Relaxed crystal structures

Fe7Al (Fm-3m), relaxed in r2SCAN:
{"group": "Fm-3m", "cell": {"a": 7.304}, "sites": [["Al", "4a", 0, 0, 0], ["Fe", "4b", 0.5, 0.5, 0.5], ["Fe", "24d", 0, 0.25, 0.25]]}
